Relaxed structures: R-3m KLaS2(10-14) on Fm-3m SrS(100)

1 cell of KLaS2(10-14) on 2 of SrS(100), with [1-210] along [011]; the film is strained by −0.3% and −2.9% in the plane and +1.0% along its normal. The learned potential PET-MAD placed the film on the substrate, for up to three pairs of terminations. DFT then relaxed up to 6 Å on each side of the interface, with the rest of the substrate held and the rest of the film rigid, and the same atoms of each slab alone.

The interface (6 K, 6 La, 24 S and 12 Sr atoms), relaxed in r2SCAN+rVV10:
48
Lattice="4.2603 0 0 0 8.5205 0 0 0 48" pbc="T T F"
S 0.004 0.003 7.228
S 0.004 4.264 7.228
Sr 2.134 2.133 7.274
Sr 2.134 6.393 7.274
Sr 0.005 0.004 10.216
S 2.133 2.134 10.231
Sr 0.005 4.264 10.216
S 2.133 6.395 10.231
S 0 0 13.238
Sr 2.13 2.13 13.238
S 0 4.26 13.238
Sr 2.13 6.39 13.238
Sr 0 0 16.25
S 2.13 2.13 16.25
Sr 0 4.26 16.25
S 2.13 6.39 16.25
Sr 2.13 6.382 19.247
S 0 0.01 19.255
Sr 2.13 2.13 19.262
S 0 4.243 19.269
S 2.13 6.371 22.203
S 2.13 2.136 22.323
Sr 0 4.301 22.287
Sr 0 8.459 22.251
S 0.002 0.171 25.21
La 2.132 2.043 25.267
S 0.002 4.042 25.374
K 2.132 6.391 25.35
S 2.133 2.213 28.181
La 0.003 4.134 28.332
K 0.002 8.403 28.379
S 2.133 6.07 28.533
S 0.006 4.207 31.251
K 2.134 1.889 31.426
La 2.134 6.149 31.427
S 0.001 8.094 31.603
S 2.136 6.224 34.341
K 0.004 3.907 34.516
La 0.003 8.167 34.517
S 2.132 1.592 34.693
S 0.001 8.245 37.425
La 2.133 1.648 37.607
K 2.132 5.945 37.591
S 0 3.625 37.726
S 2.134 1.792 40.474
La 0.002 3.785 40.531
K 0.004 7.937 40.72
S 2.132 5.589 40.784

The strained slab of R-3m KLaS2(10-14) alone (6 K, 6 La and 12 S atoms), relaxed in r2SCAN+rVV10:
24
Lattice="4.2603 0 0 0 8.5205 0 0 0 28.8" pbc="T T F"
S 0.005 0.193 6.571
K 2.135 6.361 6.611
La 2.135 2.006 6.833
S 0.005 3.984 6.868
S 2.136 2.184 9.634
La 0.005 4.154 9.754
K 0.006 8.377 9.784
S 2.136 6.071 9.938
S 0.009 4.202 12.677
K 2.137 1.884 12.852
La 2.137 6.144 12.853
S 0.005 8.089 13.029
S 2.139 6.219 15.767
K 0.007 3.902 15.942
La 0.007 8.162 15.943
S 2.135 1.587 16.119
S 0.005 8.239 18.851
La 2.136 1.643 19.032
K 2.136 5.94 19.016
S 0.003 3.62 19.152
S 2.138 1.787 21.9
La 0.005 3.78 21.957
K 0.008 7.932 22.146
S 2.135 5.584 22.209
